Relaxed structures from a DFT study of H at the coincidence interface of Mo(001) with TiN(001)

They can include metastable forms and reference structures, such as a clean host or a free molecule. Learned potentials proposed many of the starting structures, and made any amorphous part.

A slab (HMo73N36Ti36), relaxed in r2SCAN with the first 26 atoms held:
146
Lattice="6.3013 6.3013 0 -6.3013 6.3013 0 0 0 35.49" pbc="T T F"
Ti 0.128 2.231 12.841
N -2.032 6.373 12.768
Ti 2.118 4.221 12.874
Ti 0.077 6.375 12.884
Ti -2.03 8.482 12.884
Ti 2.101 8.51 12.869
Ti 0.106 10.506 12.869
Ti -2.035 4.213 12.968
N -4.114 4.291 12.956
N 0.045 4.298 12.969
N 4.235 4.281 12.975
N 2.178 6.338 12.975
Ti -4.191 6.37 12.968
Ti 4.269 6.372 12.971
N 0.043 8.448 12.971
N -4.107 8.45 12.969
N 0.029 0.049 13.082
N -2.054 2.132 13.082
Mo -3.588 4.816 15.112
Mo -0.289 4.812 15.117
Mo 2.977 5.08 15.126
Mo -3.592 8.115 15.117
Mo -0.277 8.128 15.126
Mo -0.518 1.585 15.201
Mo 3.044 7.966 15.172
Mo -0.438 11.449 15.172
N 0.052 2.156 6.526
N -2.043 4.259 6.495
N 2.161 4.264 6.509
N -4.146 6.362 6.495
N 0.057 6.362 6.499
N 4.258 6.362 6.512
N -2.044 8.463 6.498
N 2.162 8.458 6.517
N 0.053 10.567 6.518
Ti 0.056 0.059 6.684
Ti -2.044 2.161 6.684
Ti 2.158 2.159 6.675
Ti -4.143 4.263 6.677
Ti 0.055 4.263 6.675
Ti 4.256 4.261 6.679
Ti -2.044 6.362 6.652
Ti 2.158 6.36 6.679
Ti 0.056 8.46 6.673
N -2.045 6.361 8.646
N 0.056 0.06 8.691
N -2.043 2.16 8.691
Ti 0.06 2.164 8.718
N 2.158 2.157 8.675
N -4.142 4.264 8.68
Ti -2.045 4.257 8.668
N 0.053 4.263 8.674
Ti 2.15 4.254 8.69
N 4.259 4.261 8.679
Ti -4.149 6.361 8.668
Ti 0.061 6.362 8.677
N 2.158 6.363 8.679
Ti 4.259 6.363 8.691
Ti -2.043 8.465 8.676
N 0.055 8.46 8.669
Ti 2.152 8.468 8.702
Ti 0.063 10.557 8.702
Ti 0.04 0.058 10.831
Ti -2.046 2.143 10.834
N 0.057 2.162 10.809
N -2.043 4.249 10.832
Ti -4.12 4.285 10.79
Ti 0.038 4.279 10.781
N 2.155 4.259 10.808
Ti 4.254 4.294 10.809
Ti -2.057 6.348 10.798
N -4.156 6.362 10.831
N 0.064 6.363 10.811
Ti 2.19 6.358 10.807
Ti -4.126 8.443 10.782
N -2.042 8.47 10.81
Ti 0.047 8.452 10.769
N 2.158 8.463 10.813
N 0.058 10.563 10.813
N 4.263 6.367 10.853
Mo 1.242 3.347 16.613
Mo -1.908 3.365 16.649
Mo -1.912 6.491 16.562
Mo 1.224 6.498 16.609
Mo -1.905 9.628 16.608
Mo 1.233 9.636 16.621
Mo -5.04 6.496 16.651
Mo 4.383 6.487 16.803
Mo -3.479 4.926 18.232
Mo -0.336 4.929 18.233
Mo 2.802 4.905 18.231
Mo -3.475 8.068 18.229
Mo -0.343 8.061 18.225
Mo -0.325 1.778 18.258
Mo 2.797 8.078 18.255
Mo -0.326 11.202 18.253
Mo 1.242 3.342 19.792
Mo -1.91 3.351 19.798
Mo -5.053 6.493 19.8
Mo -1.911 6.494 19.766
Mo 1.233 6.491 19.79
Mo -1.913 9.637 19.786
Mo 1.239 9.644 19.8
Mo 4.391 6.493 19.85
Mo -0.335 1.769 21.391
Mo -3.483 4.917 21.377
Mo -0.335 4.918 21.393
Mo 2.816 4.916 21.38
Mo -3.48 8.067 21.377
Mo -0.338 8.068 21.368
Mo 2.816 8.068 21.403
Mo -0.334 11.22 21.401
Mo -1.915 3.337 22.95
Mo 1.242 3.346 22.945
Mo -5.061 6.49 22.947
Mo -1.904 6.489 22.944
Mo -1.904 9.648 22.948
Mo 1.243 6.498 22.96
Mo 4.386 6.499 22.967
Mo 1.242 9.637 22.962
Mo -0.364 1.767 24.52
Mo -3.474 4.893 24.516
Mo -0.335 4.931 24.54
Mo 2.825 4.942 24.513
Mo -3.456 8.068 24.516
Mo -0.319 8.067 24.49
Mo -0.334 11.205 24.541
Mo 2.788 8.069 24.567
Mo -1.924 3.343 26.118
Mo 1.265 3.343 26.067
Mo -5.036 6.492 26.067
Mo -1.882 6.501 26.13
Mo 1.221 6.481 26.125
Mo 4.377 6.494 26.124
Mo -1.88 9.634 26.127
Mo 1.221 9.658 26.127
H 4.19 8.069 27.355
Mo -0.406 8.065 27.497
Mo -0.209 1.771 27.643
Mo -0.252 4.82 27.594
Mo 2.8 4.798 27.569
Mo -3.497 5.029 27.573
Mo -3.531 8.067 27.628
Mo -0.252 11.325 27.594
Mo 1.262 3.362 28.98
Mo -5.032 6.473 28.977

A slab (Mo73N36Ti36), relaxed in r2SCAN with the first 26 atoms held:
145
Lattice="6.3013 6.3013 0 -6.3013 6.3013 0 0 0 35.49" pbc="T T F"
Ti 0.127 2.231 12.841
N -2.032 6.373 12.768
Ti 2.117 4.221 12.874
Ti 0.077 6.375 12.884
Ti -2.03 8.482 12.884
Ti 2.101 8.51 12.869
Ti 0.105 10.506 12.869
Ti -2.035 4.214 12.968
N -4.114 4.291 12.956
N 0.045 4.298 12.969
N 4.235 4.281 12.975
N 2.177 6.338 12.975
Ti -4.191 6.37 12.968
Ti 4.269 6.373 12.971
N 0.043 8.448 12.971
N -4.107 8.45 12.969
N 0.029 0.05 13.082
N -2.054 2.132 13.082
Mo -3.588 4.817 15.112
Mo -0.289 4.813 15.117
Mo 2.977 5.08 15.126
Mo -3.592 8.116 15.117
Mo -0.277 8.128 15.126
Mo -0.519 1.585 15.201
Mo 3.044 7.967 15.172
Mo -0.438 11.449 15.172
N 0.052 2.156 6.526
N -2.043 4.259 6.495
N 2.161 4.264 6.509
N -4.146 6.362 6.495
N 0.057 6.361 6.499
N 4.258 6.362 6.512
N -2.044 8.463 6.498
N 2.162 8.458 6.517
N 0.053 10.567 6.518
Ti 0.057 0.059 6.684
Ti -2.044 2.159 6.684
Ti 2.157 2.159 6.675
Ti -4.142 4.261 6.677
Ti 0.054 4.263 6.675
Ti 4.257 4.26 6.679
Ti -2.045 6.362 6.652
Ti 2.159 6.359 6.679
Ti 0.056 8.459 6.673
N -2.045 6.361 8.646
N 0.056 0.06 8.691
N -2.043 2.16 8.691
Ti 0.06 2.164 8.717
N 2.158 2.157 8.674
N -4.142 4.263 8.68
Ti -2.045 4.257 8.668
N 0.053 4.262 8.674
Ti 2.15 4.254 8.69
N 4.259 4.261 8.679
Ti -4.149 6.361 8.668
Ti 0.061 6.362 8.676
N 2.158 6.362 8.679
Ti 4.26 6.363 8.691
Ti -2.043 8.465 8.676
N 0.055 8.46 8.669
Ti 2.152 8.467 8.702
Ti 0.063 10.556 8.702
Ti 0.04 0.058 10.832
Ti -2.046 2.143 10.834
N 0.057 2.162 10.809
N -2.043 4.249 10.831
Ti -4.12 4.284 10.79
Ti 0.038 4.279 10.781
N 2.156 4.259 10.807
Ti 4.254 4.294 10.809
Ti -2.057 6.348 10.799
N -4.156 6.362 10.831
N 0.064 6.363 10.81
Ti 2.19 6.357 10.807
Ti -4.126 8.443 10.782
N -2.042 8.47 10.81
Ti 0.047 8.451 10.769
N 2.159 8.463 10.813
N 0.058 10.563 10.813
N 4.263 6.367 10.853
Mo 1.241 3.347 16.612
Mo -1.91 3.366 16.649
Mo -1.914 6.491 16.563
Mo 1.223 6.499 16.609
Mo -1.907 9.629 16.609
Mo 1.232 9.636 16.622
Mo -5.041 6.497 16.651
Mo 4.382 6.487 16.802
Mo -3.482 4.926 18.233
Mo -0.339 4.93 18.235
Mo 2.799 4.906 18.232
Mo -3.477 8.068 18.231
Mo -0.346 8.062 18.227
Mo -0.328 1.779 18.258
Mo 2.794 8.078 18.254
Mo -0.328 11.203 18.255
Mo 1.238 3.344 19.792
Mo -1.914 3.352 19.798
Mo -5.057 6.493 19.8
Mo -1.915 6.496 19.768
Mo 1.229 6.492 19.792
Mo 4.387 6.495 19.849
Mo -1.916 9.638 19.788
Mo 1.235 9.646 19.802
Mo -0.338 1.771 21.389
Mo -3.488 4.919 21.377
Mo -0.339 4.921 21.395
Mo 2.811 4.917 21.379
Mo -3.486 8.069 21.378
Mo -0.342 8.069 21.37
Mo 2.81 8.07 21.403
Mo -0.338 11.22 21.403
Mo -1.92 3.337 22.943
Mo 1.236 3.347 22.945
Mo -5.067 6.491 22.947
Mo -1.909 6.491 22.946
Mo -1.909 9.648 22.95
Mo 1.242 6.501 22.965
Mo 4.381 6.5 22.96
Mo 1.241 9.637 22.967
Mo -0.373 1.768 24.524
Mo -3.482 4.897 24.519
Mo -0.34 4.934 24.544
Mo 2.818 4.941 24.516
Mo -3.462 8.069 24.515
Mo -0.324 8.068 24.494
Mo -0.34 11.205 24.544
Mo 2.797 8.07 24.586
Mo 1.252 3.344 26.064
Mo -1.923 3.351 26.094
Mo -5.05 6.492 26.064
Mo -1.894 6.505 26.138
Mo 1.216 6.487 26.132
Mo 4.378 6.489 26.1
Mo -1.893 9.632 26.136
Mo 1.216 9.651 26.136
Mo -0.387 8.066 27.493
Mo -0.24 1.773 27.645
Mo -0.296 4.807 27.598
Mo 2.794 4.812 27.568
Mo -3.501 5.015 27.572
Mo -3.571 8.066 27.625
Mo -0.296 11.34 27.595
Mo 1.22 3.353 28.973
Mo -5.071 6.483 28.97

A slab (HMo74N36Ti36), relaxed in r2SCAN with the first 26 atoms held:
147
Lattice="6.3013 6.3013 0 -6.3013 6.3013 0 0 0 35.49" pbc="T T F"
Ti 0.128 2.231 12.841
N -2.032 6.373 12.768
Ti 2.118 4.221 12.874
Ti 0.077 6.375 12.884
Ti -2.03 8.482 12.884
Ti 2.101 8.51 12.869
Ti 0.106 10.506 12.869
Ti -2.035 4.213 12.968
N -4.114 4.291 12.956
N 0.045 4.298 12.969
N 4.235 4.281 12.975
N 2.178 6.338 12.975
Ti -4.191 6.37 12.968
Ti 4.269 6.372 12.971
N 0.043 8.448 12.971
N -4.107 8.45 12.969
N 0.029 0.049 13.082
N -2.054 2.132 13.082
Mo -3.588 4.816 15.112
Mo -0.289 4.812 15.117
Mo 2.977 5.08 15.126
Mo -3.592 8.115 15.117
Mo -0.277 8.128 15.126
Mo -0.518 1.585 15.201
Mo 3.044 7.966 15.172
Mo -0.438 11.449 15.172
H 0.051 2.154 5.041
N 0.054 2.158 6.071
N -2.044 4.257 6.487
N 2.156 4.26 6.498
N -4.148 6.362 6.487
N 0.056 6.359 6.495
N 4.259 6.363 6.506
N -2.046 8.462 6.495
N 2.16 8.457 6.507
N 0.052 10.565 6.508
Ti -2.103 2.16 6.671
Ti -4.136 4.269 6.679
Ti 0.053 4.316 6.662
Ti 4.247 4.266 6.68
Ti -6.247 6.302 6.672
Ti -2.054 6.352 6.655
Ti 2.163 6.351 6.681
Ti -4.09 8.458 6.662
Ti 0.056 8.461 6.667
N -2.046 6.359 8.647
N 0.054 0.069 8.687
N -2.035 2.158 8.686
N 2.143 2.157 8.667
Ti -2.036 4.247 8.664
N 0.053 4.247 8.668
Ti 2.142 4.245 8.685
N -4.144 4.262 8.68
N 4.256 4.259 8.68
Ti 0.059 6.343 8.676
Ti -4.158 6.37 8.664
N 2.155 6.36 8.68
Ti 4.265 6.369 8.685
Ti -2.062 8.463 8.675
N 0.055 8.46 8.66
Ti 2.171 8.464 8.698
Ti 0.059 10.576 8.698
Ti 0.051 2.156 8.826
Ti 0.039 0.043 10.819
Ti -2.061 2.143 10.82
N 0.057 2.162 10.81
N -2.046 4.249 10.832
Ti -4.122 4.284 10.793
Ti 0.037 4.293 10.776
N 2.156 4.259 10.807
Ti 4.254 4.293 10.808
Ti -2.059 6.347 10.799
N -4.156 6.36 10.832
N 0.064 6.367 10.808
Ti 2.189 6.358 10.807
Ti -4.112 8.442 10.775
N -2.039 8.47 10.808
Ti 0.045 8.451 10.774
N 2.152 8.463 10.811
N 0.058 10.558 10.811
N 4.26 6.364 10.853
Mo 1.242 3.347 16.614
Mo -1.913 6.49 16.565
Mo 1.224 6.498 16.614
Mo -1.906 9.628 16.611
Mo 1.232 9.637 16.627
Mo -1.909 3.365 16.652
Mo -5.04 6.496 16.651
Mo 4.383 6.486 16.808
Mo -3.481 4.924 18.235
Mo -0.338 4.93 18.229
Mo 2.801 4.906 18.234
Mo -3.475 8.067 18.231
Mo -0.343 8.061 18.227
Mo 2.795 8.077 18.247
Mo -0.325 1.778 18.259
Mo -0.327 11.201 18.25
Mo 1.239 3.343 19.793
Mo -1.912 3.351 19.804
Mo -5.055 6.491 19.801
Mo -1.913 6.494 19.769
Mo 1.231 6.49 19.798
Mo -1.915 9.636 19.789
Mo 1.237 9.643 19.807
Mo 4.39 6.491 19.855
Mo -0.337 1.768 21.393
Mo -3.487 4.917 21.382
Mo -0.337 4.919 21.381
Mo 2.811 4.915 21.385
Mo -3.487 8.067 21.384
Mo -0.342 8.066 21.375
Mo 2.813 8.068 21.384
Mo -0.336 11.216 21.391
Mo 1.238 3.344 22.943
Mo -5.064 6.491 22.945
Mo -1.914 3.341 22.96
Mo -1.912 6.491 22.95
Mo 1.239 6.495 22.977
Mo 4.388 6.492 22.976
Mo -1.912 9.643 22.955
Mo 1.238 9.64 22.98
Mo -0.358 1.768 24.529
Mo -3.484 4.902 24.529
Mo -0.342 4.934 24.527
Mo 2.813 4.93 24.526
Mo -3.465 8.066 24.529
Mo -0.329 8.066 24.511
Mo 2.802 8.068 24.512
Mo -0.34 11.202 24.528
Mo -1.935 3.332 26.143
Mo 1.239 3.352 26.066
Mo -5.063 6.48 26.066
Mo -1.893 6.501 26.14
Mo 4.365 6.501 26.144
Mo -1.891 9.632 26.138
Mo 1.237 6.51 26.177
Mo 1.238 9.625 26.179
Mo -0.467 8.066 27.526
Mo 2.929 8.067 27.525
Mo -0.248 1.77 27.65
Mo -0.271 4.827 27.593
Mo 2.742 4.814 27.595
Mo -3.555 5.011 27.595
Mo -3.573 8.066 27.649
Mo -0.269 11.315 27.596
Mo 1.235 3.357 28.992
Mo -5.062 6.478 28.991

A slab (HMo73N36Ti36), relaxed in r2SCAN with the first 26 atoms held:
146
Lattice="6.3013 6.3013 0 -6.3013 6.3013 0 0 0 35.49" pbc="T T F"
Ti 0.128 2.231 12.841
N -2.032 6.373 12.768
Ti 2.118 4.221 12.874
Ti 0.077 6.375 12.884
Ti -2.03 8.482 12.884
Ti 2.101 8.51 12.869
Ti 0.106 10.506 12.869
Ti -2.035 4.213 12.968
N -4.114 4.291 12.956
N 0.045 4.298 12.969
N 4.235 4.281 12.975
N 2.178 6.338 12.975
Ti -4.191 6.37 12.968
Ti 4.269 6.372 12.971
N 0.043 8.448 12.971
N -4.107 8.45 12.969
N 0.029 0.049 13.082
N -2.054 2.132 13.082
Mo -3.588 4.816 15.112
Mo -0.289 4.812 15.117
Mo 2.977 5.08 15.126
Mo -3.592 8.115 15.117
Mo -0.277 8.128 15.126
Mo -0.518 1.585 15.201
Mo 3.044 7.966 15.172
Mo -0.438 11.449 15.172
N 0.051 2.156 6.527
N -2.043 4.259 6.495
N 2.16 4.265 6.509
N -4.147 6.363 6.495
N 0.057 6.362 6.499
N 4.258 6.362 6.512
N -2.044 8.463 6.498
N 2.162 8.459 6.518
N 0.053 10.567 6.518
Ti 0.056 0.06 6.684
Ti -2.044 2.161 6.684
Ti 2.157 2.159 6.676
Ti -4.143 4.262 6.677
Ti 0.054 4.264 6.675
Ti 4.257 4.26 6.679
Ti -2.045 6.362 6.652
Ti 2.159 6.36 6.679
Ti 0.056 8.459 6.673
N -2.045 6.361 8.646
N 0.056 0.061 8.691
N -2.043 2.16 8.691
Ti 0.06 2.165 8.718
N 2.158 2.158 8.675
N -4.142 4.264 8.68
Ti -2.045 4.258 8.668
N 0.053 4.263 8.674
Ti 2.15 4.255 8.691
N 4.259 4.261 8.679
Ti -4.149 6.361 8.668
Ti 0.06 6.362 8.677
N 2.158 6.363 8.679
Ti 4.26 6.363 8.691
Ti -2.043 8.466 8.677
N 0.055 8.46 8.669
Ti 2.152 8.468 8.702
Ti 0.063 10.557 8.702
Ti 0.04 0.058 10.832
Ti -2.046 2.144 10.833
N 0.057 2.162 10.809
N -2.043 4.249 10.832
Ti -4.121 4.285 10.79
Ti 0.037 4.28 10.781
N 2.156 4.26 10.808
Ti 4.254 4.294 10.809
Ti -2.058 6.348 10.799
N -4.156 6.362 10.831
N 0.064 6.364 10.811
Ti 2.19 6.358 10.807
Ti -4.126 8.443 10.781
N -2.042 8.471 10.81
Ti 0.047 8.452 10.769
N 2.158 8.464 10.813
N 0.058 10.563 10.813
N 4.263 6.368 10.853
Mo 1.243 3.346 16.612
Mo -1.908 3.365 16.649
Mo -1.912 6.489 16.563
Mo 1.224 6.497 16.609
Mo -1.905 9.627 16.608
Mo 1.234 9.635 16.622
Mo -5.039 6.495 16.651
Mo 4.384 6.486 16.802
Mo -3.479 4.924 18.232
Mo -0.336 4.928 18.235
Mo 2.803 4.903 18.232
Mo -3.474 8.066 18.23
Mo -0.343 8.06 18.227
Mo -0.324 1.777 18.257
Mo 2.798 8.076 18.255
Mo -0.325 11.201 18.254
Mo -1.911 3.35 19.798
Mo 1.241 3.341 19.792
Mo -5.053 6.49 19.798
Mo -1.911 6.493 19.767
Mo 1.232 6.489 19.792
Mo 4.39 6.492 19.847
Mo -1.914 9.636 19.785
Mo 1.238 9.642 19.802
Mo -0.335 1.767 21.389
Mo -3.481 4.915 21.376
Mo -0.334 4.917 21.397
Mo 2.815 4.913 21.379
Mo -3.48 8.064 21.378
Mo -0.336 8.065 21.37
Mo 2.814 8.066 21.404
Mo -0.333 11.216 21.401
Mo -1.913 3.334 22.945
Mo 1.241 3.344 22.948
Mo -5.062 6.486 22.944
Mo -1.906 6.486 22.946
Mo -1.903 9.643 22.944
Mo 1.244 6.498 22.971
Mo 4.384 6.496 22.956
Mo 1.248 9.633 22.967
Mo -0.368 1.766 24.525
Mo -3.475 4.891 24.515
Mo 2.829 4.93 24.518
Mo -3.461 8.062 24.511
Mo -0.319 8.065 24.498
Mo -0.336 11.202 24.54
Mo -0.331 4.932 24.553
Mo 2.805 8.063 24.583
Mo -1.916 3.346 26.099
Mo 1.253 3.333 26.07
Mo -5.045 6.484 26.058
Mo -1.899 6.504 26.131
Mo 1.233 6.496 26.14
Mo 4.389 6.485 26.092
Mo -1.911 9.643 26.122
Mo 1.217 9.646 26.135
Mo -0.366 8.077 27.509
Mo -0.248 1.758 27.642
Mo -0.24 4.817 27.634
Mo 2.811 4.784 27.568
Mo -3.497 4.994 27.571
Mo -3.56 8.047 27.617
Mo -0.302 11.311 27.59
H 0.693 6.516 28.087
Mo 1.224 3.314 28.981
Mo -5.066 6.464 28.956

A slab (HMo74N36Ti36), relaxed in r2SCAN with the first 26 atoms held:
147
Lattice="6.3013 6.3013 0 -6.3013 6.3013 0 0 0 35.49" pbc="T T F"
Ti 0.128 2.231 12.841
N -2.032 6.373 12.768
Ti 2.118 4.221 12.874
Ti 0.077 6.375 12.884
Ti -2.03 8.482 12.884
Ti 2.101 8.51 12.869
Ti 0.106 10.506 12.869
Ti -2.035 4.213 12.968
N -4.114 4.291 12.956
N 0.045 4.298 12.969
N 4.235 4.281 12.975
N 2.178 6.338 12.975
Ti -4.191 6.37 12.968
Ti 4.269 6.372 12.971
N 0.043 8.448 12.971
N -4.107 8.45 12.969
N 0.029 0.049 13.082
N -2.054 2.132 13.082
Mo -3.588 4.816 15.112
Mo -0.289 4.812 15.117
Mo 2.977 5.08 15.126
Mo -3.592 8.115 15.117
Mo -0.277 8.128 15.126
Mo -0.518 1.585 15.201
Mo 3.044 7.966 15.172
Mo -0.438 11.449 15.172
N 0.052 2.156 6.526
N -2.043 4.259 6.495
N 2.16 4.264 6.509
N -4.146 6.362 6.495
N 0.057 6.362 6.499
N 4.257 6.361 6.512
N -2.044 8.463 6.498
N 2.162 8.458 6.517
N 0.053 10.567 6.517
Ti 0.056 0.059 6.684
Ti -2.045 2.161 6.684
Ti 2.158 2.158 6.675
Ti -4.143 4.262 6.677
Ti 0.055 4.262 6.675
Ti 4.256 4.261 6.679
Ti -2.045 6.361 6.652
Ti 2.158 6.36 6.679
Ti 0.055 8.46 6.673
N -2.045 6.36 8.646
N 0.056 0.06 8.691
N -2.043 2.16 8.691
Ti 0.06 2.164 8.718
N 2.158 2.157 8.674
N -4.142 4.264 8.68
Ti -2.045 4.257 8.668
N 0.053 4.262 8.674
Ti 2.15 4.254 8.69
N 4.258 4.261 8.679
Ti -4.149 6.361 8.668
Ti 0.061 6.362 8.677
N 2.157 6.362 8.679
Ti 4.259 6.363 8.692
Ti -2.043 8.465 8.676
N 0.055 8.46 8.669
Ti 2.152 8.468 8.702
Ti 0.062 10.557 8.701
Ti 0.039 0.058 10.831
Ti -2.046 2.143 10.833
N 0.057 2.161 10.809
N -2.043 4.249 10.832
Ti -4.121 4.285 10.791
Ti 0.038 4.279 10.782
N 2.155 4.259 10.807
Ti 4.254 4.294 10.809
Ti -2.057 6.348 10.799
N -4.156 6.362 10.831
N 0.064 6.363 10.81
Ti 2.19 6.358 10.807
Ti -4.126 8.443 10.782
N -2.042 8.47 10.811
Ti 0.046 8.452 10.769
N 2.158 8.463 10.813
N 0.058 10.563 10.813
N 4.263 6.367 10.853
Mo 1.245 3.348 16.613
Mo -1.91 6.491 16.563
Mo 1.227 6.498 16.613
Mo -1.904 9.628 16.61
Mo 1.235 9.637 16.625
Mo -1.906 3.366 16.652
Mo -5.037 6.496 16.651
Mo 4.386 6.487 16.807
Mo -3.475 4.925 18.234
Mo -0.333 4.93 18.23
Mo 2.806 4.907 18.234
Mo -3.471 8.068 18.231
Mo -0.338 8.061 18.227
Mo 2.8 8.079 18.247
Mo -0.32 1.779 18.258
Mo -0.322 11.202 18.25
Mo 1.246 3.344 19.792
Mo -1.905 3.352 19.804
Mo -5.048 6.493 19.799
Mo -1.905 6.495 19.768
Mo 1.238 6.491 19.797
Mo -1.908 9.637 19.787
Mo 1.244 9.644 19.806
Mo 4.397 6.493 19.854
Mo -0.329 1.769 21.393
Mo -3.479 4.919 21.383
Mo -0.331 4.921 21.38
Mo 2.819 4.916 21.386
Mo -3.48 8.068 21.385
Mo -0.335 8.067 21.373
Mo 2.821 8.07 21.384
Mo -0.33 11.217 21.39
Mo 1.249 3.346 22.943
Mo -5.054 6.492 22.944
Mo -1.902 6.492 22.945
Mo -1.902 9.645 22.949
Mo -1.903 3.341 22.959
Mo 1.25 6.497 22.974
Mo 4.399 6.494 22.975
Mo 1.248 9.641 22.976
Mo -0.343 1.769 24.53
Mo -3.471 4.904 24.531
Mo -0.328 4.934 24.526
Mo 2.827 4.93 24.527
Mo -3.454 8.067 24.539
Mo -0.321 8.068 24.506
Mo 2.813 8.069 24.517
Mo -0.326 11.205 24.526
Mo -1.917 3.334 26.137
Mo 1.256 3.358 26.07
Mo -5.046 6.479 26.069
Mo -1.884 6.498 26.139
Mo 4.384 6.502 26.14
Mo -1.882 9.638 26.137
Mo 1.243 6.507 26.167
Mo 1.244 9.631 26.17
Mo -0.423 8.067 27.515
Mo 2.968 8.068 27.531
Mo -0.235 1.772 27.65
Mo 2.735 4.834 27.601
Mo -0.322 4.885 27.579
Mo -3.561 4.996 27.602
Mo -0.319 11.259 27.581
Mo -3.541 8.068 27.684
Mo 1.27 3.356 28.977
Mo -5.031 6.483 28.975
H -3.875 8.072 29.63

A slab (HMo74N36Ti36), relaxed in r2SCAN with the first 26 atoms held:
147
Lattice="6.3013 6.3013 0 -6.3013 6.3013 0 0 0 35.49" pbc="T T F"
Ti 0.128 2.231 12.841
N -2.032 6.373 12.768
Ti 2.118 4.221 12.874
Ti 0.077 6.375 12.884
Ti -2.03 8.482 12.884
Ti 2.101 8.51 12.869
Ti 0.106 10.506 12.869
Ti -2.035 4.213 12.968
N -4.114 4.291 12.956
N 0.045 4.298 12.969
N 4.235 4.281 12.975
N 2.178 6.338 12.975
Ti -4.191 6.37 12.968
Ti 4.269 6.372 12.971
N 0.043 8.448 12.971
N -4.107 8.45 12.969
N 0.029 0.049 13.082
N -2.054 2.132 13.082
Mo -3.588 4.816 15.112
Mo -0.289 4.812 15.117
Mo 2.977 5.08 15.126
Mo -3.592 8.115 15.117
Mo -0.277 8.128 15.126
Mo -0.518 1.585 15.201
Mo 3.044 7.966 15.172
Mo -0.438 11.449 15.172
N 0.052 2.156 6.526
N -2.043 4.259 6.495
N 2.16 4.264 6.509
N -4.146 6.362 6.495
N 0.057 6.362 6.499
N 4.257 6.361 6.512
N -2.044 8.463 6.498
N 2.162 8.458 6.517
N 0.053 10.567 6.517
Ti 0.056 0.059 6.684
Ti -2.044 2.161 6.684
Ti 2.157 2.158 6.675
Ti -4.143 4.262 6.677
Ti 0.055 4.262 6.675
Ti 4.256 4.261 6.679
Ti -2.045 6.361 6.652
Ti 2.158 6.36 6.679
Ti 0.056 8.46 6.673
N -2.045 6.36 8.646
N 0.056 0.06 8.691
N -2.043 2.16 8.691
Ti 0.06 2.164 8.717
N 2.158 2.157 8.674
N -4.142 4.264 8.68
Ti -2.045 4.257 8.668
N 0.053 4.262 8.674
Ti 2.15 4.254 8.69
N 4.259 4.261 8.679
Ti -4.149 6.361 8.668
Ti 0.061 6.362 8.676
N 2.157 6.363 8.679
Ti 4.259 6.363 8.692
Ti -2.043 8.465 8.676
N 0.055 8.46 8.669
Ti 2.151 8.468 8.702
Ti 0.062 10.557 8.701
Ti 0.039 0.058 10.831
Ti -2.046 2.143 10.833
N 0.057 2.161 10.809
N -2.043 4.249 10.832
Ti -4.121 4.285 10.791
Ti 0.038 4.279 10.782
N 2.155 4.259 10.808
Ti 4.254 4.294 10.809
Ti -2.057 6.348 10.799
N -4.156 6.362 10.831
N 0.064 6.363 10.81
Ti 2.19 6.358 10.807
Ti -4.126 8.443 10.782
N -2.042 8.47 10.81
Ti 0.046 8.452 10.77
N 2.159 8.463 10.813
N 0.058 10.563 10.813
N 4.263 6.367 10.853
Mo 1.241 3.347 16.614
Mo -1.914 6.49 16.565
Mo 1.223 6.498 16.614
Mo -1.907 9.628 16.611
Mo 1.232 9.637 16.625
Mo -1.91 3.365 16.653
Mo -5.04 6.496 16.652
Mo 4.383 6.487 16.807
Mo -3.481 4.924 18.234
Mo -0.338 4.93 18.23
Mo 2.8 4.906 18.234
Mo -3.475 8.068 18.231
Mo -0.344 8.06 18.228
Mo 2.794 8.077 18.247
Mo -0.328 11.201 18.25
Mo -0.326 1.778 18.258
Mo 1.238 3.344 19.793
Mo -1.912 3.353 19.803
Mo -5.056 6.493 19.799
Mo -1.913 6.496 19.769
Mo 1.23 6.491 19.798
Mo -1.916 9.638 19.788
Mo 1.237 9.643 19.806
Mo 4.388 6.493 19.855
Mo -0.338 1.769 21.393
Mo -3.487 4.917 21.382
Mo -0.337 4.92 21.382
Mo 2.81 4.916 21.386
Mo -3.487 8.068 21.384
Mo -0.342 8.067 21.376
Mo 2.812 8.068 21.385
Mo -0.337 11.216 21.39
Mo 1.237 3.347 22.943
Mo -5.066 6.491 22.943
Mo -1.914 3.341 22.959
Mo -1.913 6.493 22.95
Mo 1.238 6.499 22.986
Mo 4.387 6.493 22.976
Mo -1.914 9.643 22.954
Mo 1.237 9.643 22.978
Mo -0.359 1.768 24.529
Mo -3.484 4.905 24.527
Mo -0.346 4.929 24.53
Mo 2.815 4.925 24.53
Mo -3.466 8.066 24.529
Mo -0.333 8.069 24.514
Mo 2.804 8.07 24.515
Mo -0.344 11.204 24.527
Mo -1.924 3.347 26.14
Mo 1.238 3.345 26.067
Mo -5.065 6.483 26.064
Mo -1.895 6.504 26.141
Mo 4.365 6.505 26.147
Mo -1.904 9.647 26.138
Mo 1.235 6.508 26.18
Mo 1.236 9.638 26.164
Mo -0.434 8.047 27.537
Mo 2.894 8.05 27.537
Mo -0.261 1.762 27.646
Mo -0.285 4.799 27.594
Mo 2.751 4.788 27.596
Mo -3.55 5.001 27.594
Mo -3.563 8.057 27.646
Mo -0.275 11.307 27.594
H 1.233 7.112 28.119
Mo 1.232 3.336 28.991
Mo -5.063 6.468 28.983
